Relaxed structures from a DFT study of one Zr atom on free-standing pristine monolayer 1H-NbS2

They can include metastable forms and reference structures, such as a clean host or a free molecule. Learned potentials proposed many of the starting structures, and made any amorphous part.

A slab (Nb16S32Zr, net moment 2 μB), relaxed in rev-vdW-DF2:
49
Lattice="13.3287 0 0 -6.6643 11.543 0 0 0 17" pbc="T T F"
S 4.985 0.936 6.431
S 8.326 0.938 6.434
S 3.305 3.857 6.432
S 6.656 3.851 6.369
S 10.014 3.863 6.435
S 4.976 6.752 6.43
S 8.346 6.757 6.43
S -0.001 3.817 6.511
S -1.669 6.734 6.483
S 1.665 6.735 6.488
S -3.364 9.636 6.508
S -0.002 9.62 6.486
S 3.357 9.634 6.511
S 1.635 0.946 6.563
S 11.689 0.947 6.565
S 6.662 9.653 6.564
Nb 3.385 1.956 7.994
Nb 6.653 1.972 7.96
Nb 9.935 1.958 7.989
Nb -1.666 4.787 8.042
Nb 1.669 4.787 8.044
Nb 5.029 4.794 7.964
Nb 8.282 4.796 7.959
Nb 6.662 7.629 7.993
Nb -3.344 7.704 8.04
Nb -0.001 7.692 8.047
Nb 3.354 7.702 8.044
Nb -1.681 10.586 8.041
Nb 1.686 10.593 8.043
Nb 0.001 1.946 8.126
Nb -4.977 10.569 8.124
Nb 4.978 10.569 8.126
S 5.041 0.986 9.563
S 8.275 0.99 9.558
S 6.66 3.849 9.552
S 3.375 3.877 9.566
S 9.944 3.88 9.556
S -1.676 6.73 9.601
S 1.669 6.732 9.601
S 4.994 6.681 9.569
S 8.331 6.683 9.563
S -0.002 9.627 9.6
S 1.859 1.072 9.69
S 11.465 1.076 9.681
S -0.002 3.881 9.656
S 6.665 9.396 9.686
S -3.306 9.603 9.654
S 3.302 9.603 9.656
Zr 13.322 0.002 10.63

A slab (Nb16S32Zr, net moment 2 μB), relaxed in rev-vdW-DF2:
49
Lattice="13.3287 0 0 -6.6643 11.543 0 0 0 17" pbc="T T F"
S 1.661 0.971 6.321
S 5.001 0.963 6.256
S 8.323 0.981 6.265
S 11.653 0.969 6.26
S -0.009 3.842 6.254
S 3.34 3.84 6.251
S 6.673 3.844 6.254
S 9.977 3.846 6.264
S -1.683 6.732 6.254
S 1.658 6.738 6.254
S 5.01 6.731 6.251
S 8.332 6.732 6.256
S -3.334 9.621 6.314
S -0.008 9.636 6.253
S 3.333 9.632 6.254
S 6.655 9.621 6.32
Nb -0.052 1.932 7.83
Nb 3.382 1.929 7.827
Nb 6.66 1.94 7.831
Nb 9.987 1.933 7.834
Nb -1.687 4.796 7.817
Nb 1.674 4.788 7.805
Nb 5.02 4.796 7.817
Nb 8.316 4.806 7.831
Nb -3.353 7.662 7.827
Nb -0.018 7.707 7.807
Nb 3.354 7.701 7.805
Nb 6.686 7.652 7.826
Nb -4.999 10.582 7.849
Nb -1.647 10.617 7.827
Nb 1.667 10.607 7.817
Nb 4.966 10.623 7.829
S 5.009 0.968 9.414
S 8.323 0.975 9.396
S 11.647 0.972 9.415
S 6.667 3.848 9.405
S 9.983 3.85 9.397
S -0.008 3.867 9.382
S 3.34 3.863 9.384
S -1.661 6.72 9.382
S 1.661 6.737 9.359
S 4.99 6.72 9.382
S 8.332 6.722 9.414
S 0.014 9.623 9.383
S 3.312 9.619 9.382
S 1.664 1.059 9.481
S -3.252 9.574 9.487
S 6.58 9.574 9.48
Zr -5.002 10.584 10.749

A slab (Nb16S32Zr, net moment 2 μB), relaxed in rev-vdW-DF2:
49
Lattice="13.3287 0 0 -6.6643 11.543 0 0 0 17" pbc="T T F"
S 8.283 0.956 6.429
S 11.624 0.958 6.433
S -0.016 3.882 6.434
S 6.604 3.876 6.43
S 9.956 3.87 6.369
S -1.684 6.777 6.429
S 8.275 6.771 6.429
S 3.298 3.837 6.51
S 1.63 6.753 6.483
S 4.963 6.754 6.486
S 3.297 9.64 6.484
S -0.065 9.657 6.508
S 6.656 9.653 6.509
S 1.659 0.966 6.565
S 4.934 0.966 6.564
S -3.368 9.672 6.564
Nb -0.094 1.978 7.988
Nb 6.686 1.977 7.993
Nb 9.95 1.991 7.959
Nb -1.748 4.816 7.959
Nb 1.633 4.806 8.041
Nb 4.969 4.806 8.043
Nb 8.325 4.813 7.963
Nb -3.368 7.649 7.993
Nb -0.046 7.723 8.04
Nb 3.301 7.712 8.045
Nb 6.654 7.722 8.043
Nb 1.618 10.606 8.04
Nb 4.985 10.612 8.041
Nb 3.298 1.966 8.126
Nb -5.052 10.589 8.126
Nb -1.679 10.589 8.125
S 8.34 1.006 9.563
S 11.574 1.009 9.557
S -0.085 3.9 9.556
S 6.674 3.896 9.567
S 9.959 3.869 9.551
S -1.699 6.703 9.563
S 1.624 6.75 9.6
S 8.293 6.7 9.567
S 4.968 6.751 9.6
S 3.297 9.647 9.599
S 1.435 1.095 9.682
S 5.159 1.093 9.689
S 3.298 3.901 9.655
S -3.366 9.415 9.688
S -0.006 9.622 9.653
S 6.6 9.622 9.655
Zr 3.294 0.022 10.631

A slab (Nb16S32Zr, net moment 2 μB), relaxed in rev-vdW-DF2:
49
Lattice="13.3287 0 0 -6.6643 11.543 0 0 0 17" pbc="T T F"
S 11.666 1.313 6.206
S 3.122 9.398 6.38
S 8.169 0.969 6.476
S 9.919 4.058 6.507
S 0.068 3.917 6.582
S -0.052 9.623 6.644
S 4.894 0.976 6.735
S 6.543 3.891 6.663
S 1.723 6.686 6.705
S -1.67 6.808 6.653
S 1.682 0.795 6.813
S 3.339 3.786 6.819
S -3.374 9.6 6.803
S 5.091 6.801 6.922
S 8.232 6.884 6.858
Nb 4.501 10.947 7.426
S 6.56 9.701 7.638
Nb 9.807 2.065 7.92
Nb -0.003 2.012 8.075
Nb -1.65 4.835 8.124
Nb 1.643 10.651 8.107
Nb 6.611 1.956 8.196
Nb 8.247 4.812 8.195
Nb 0.044 7.704 8.22
Nb 1.651 4.779 8.29
Nb -3.263 7.658 8.332
Nb 3.31 7.701 8.294
Nb -1.644 10.588 8.279
Nb 3.272 1.833 8.388
Nb 5.021 4.788 8.376
Nb -4.683 10.526 8.633
Nb 6.725 7.509 8.76
S 11.428 1.14 9.38
S 9.987 3.828 9.633
S 3.558 9.802 9.569
S 8.343 1.005 9.657
S -0.076 3.806 9.747
S 6.686 3.797 9.846
S -1.563 6.663 9.794
S 1.685 6.731 9.834
S 0.133 9.637 9.759
S 5.043 0.968 9.856
S 3.286 3.808 9.889
S 1.341 0.93 10.005
S 8.567 6.493 9.952
S 4.871 6.69 10.041
S -3.026 9.538 10.024
Zr 5.983 10.674 9.978
S 7.392 8.988 10.794

A slab (Nb16S32Zr, net moment 2 μB), relaxed in rev-vdW-DF2:
49
Lattice="13.3287 0 0 -6.6643 11.543 0 0 0 17" pbc="T T F"
S 3.346 8.822 6.076
S 5.215 6.613 7.098
S 1.494 6.654 7.106
S 3.35 3.786 7.22
S 6.741 3.769 7.238
S 5.013 0.953 7.324
S 0.003 3.832 7.332
S -1.686 6.728 7.262
S 8.372 6.729 7.261
S -3.357 9.644 7.325
S 8.567 0.805 7.368
S 1.623 0.961 7.41
S 10.071 3.756 7.358
S 0.034 9.695 7.378
Nb 3.68 10.563 7.476
S 11.74 0.988 7.72
S 6.335 9.761 7.657
Nb 3.376 7.593 8.321
Nb 5.02 4.754 8.734
Nb 6.713 1.894 8.847
Nb 1.732 4.819 8.781
Nb 8.369 4.766 8.818
Nb -0.041 7.717 8.799
Nb 6.764 7.652 8.832
Nb 3.355 1.942 8.874
Nb -1.649 4.867 8.887
Nb -3.306 7.691 8.865
Nb -1.687 10.608 8.919
Nb -4.918 10.574 8.951
Nb 0.131 2.088 9.06
Nb 10.009 2.062 9.126
Nb 1.375 10.742 9.206
S 3.389 9.583 9.773
Zr 5.468 10.892 9.869
S 4.932 6.775 10.182
S 1.792 6.853 10.18
S 5.018 1.006 10.435
S 3.388 3.912 10.373
S 6.662 3.874 10.355
S 8.364 6.673 10.398
S -1.634 6.77 10.431
S 1.711 0.944 10.547
S 9.994 4.018 10.517
S 0.108 4.059 10.484
S -3.287 9.613 10.485
S 8.303 1.088 10.644
S -0.113 9.502 10.571
S 7.024 9.317 10.766
S 11.698 1.473 10.924

A slab (Nb16S32Zr, net moment 2 μB), relaxed in rev-vdW-DF2:
49
Lattice="13.3287 0 0 -6.6643 11.543 0 0 0 17" pbc="T T F"
S 3.342 3.844 6.25
S 1.671 0.963 6.26
S 4.99 0.981 6.267
S 8.321 0.97 6.264
S 11.658 0.972 6.324
S 0.01 3.841 6.255
S 6.645 3.848 6.267
S 9.988 3.841 6.256
S -1.671 6.738 6.259
S 1.678 6.73 6.255
S 5.002 6.731 6.26
S 8.314 6.731 6.258
S -3.338 9.637 6.257
S 0.003 9.632 6.254
S 3.324 9.621 6.323
S 6.664 9.622 6.313
Nb 0.052 1.928 7.83
Nb 3.329 1.948 7.834
Nb 6.651 1.933 7.835
Nb 9.945 1.934 7.833
Nb -1.66 4.785 7.809
Nb 1.695 4.794 7.82
Nb 4.977 4.802 7.834
Nb 8.312 4.792 7.821
Nb -3.35 7.708 7.809
Nb 0.025 7.705 7.808
Nb 3.356 7.651 7.829
Nb 6.645 7.667 7.829
Nb -4.982 10.616 7.83
Nb -1.659 10.608 7.82
Nb 1.633 10.623 7.832
Nb 5.001 10.581 7.85
S 1.679 0.967 9.416
S 4.989 0.975 9.398
S 8.315 0.972 9.417
S 3.336 3.847 9.414
S 0.011 3.864 9.385
S 6.65 3.852 9.399
S 9.988 3.867 9.388
S -1.669 6.737 9.36
S 1.658 6.718 9.384
S 5.002 6.722 9.415
S 8.335 6.72 9.383
S -3.316 9.624 9.383
S -0.02 9.619 9.387
S 11.661 1.06 9.482
S 3.248 9.574 9.48
S 6.746 9.574 9.492
Zr 4.993 10.585 10.75
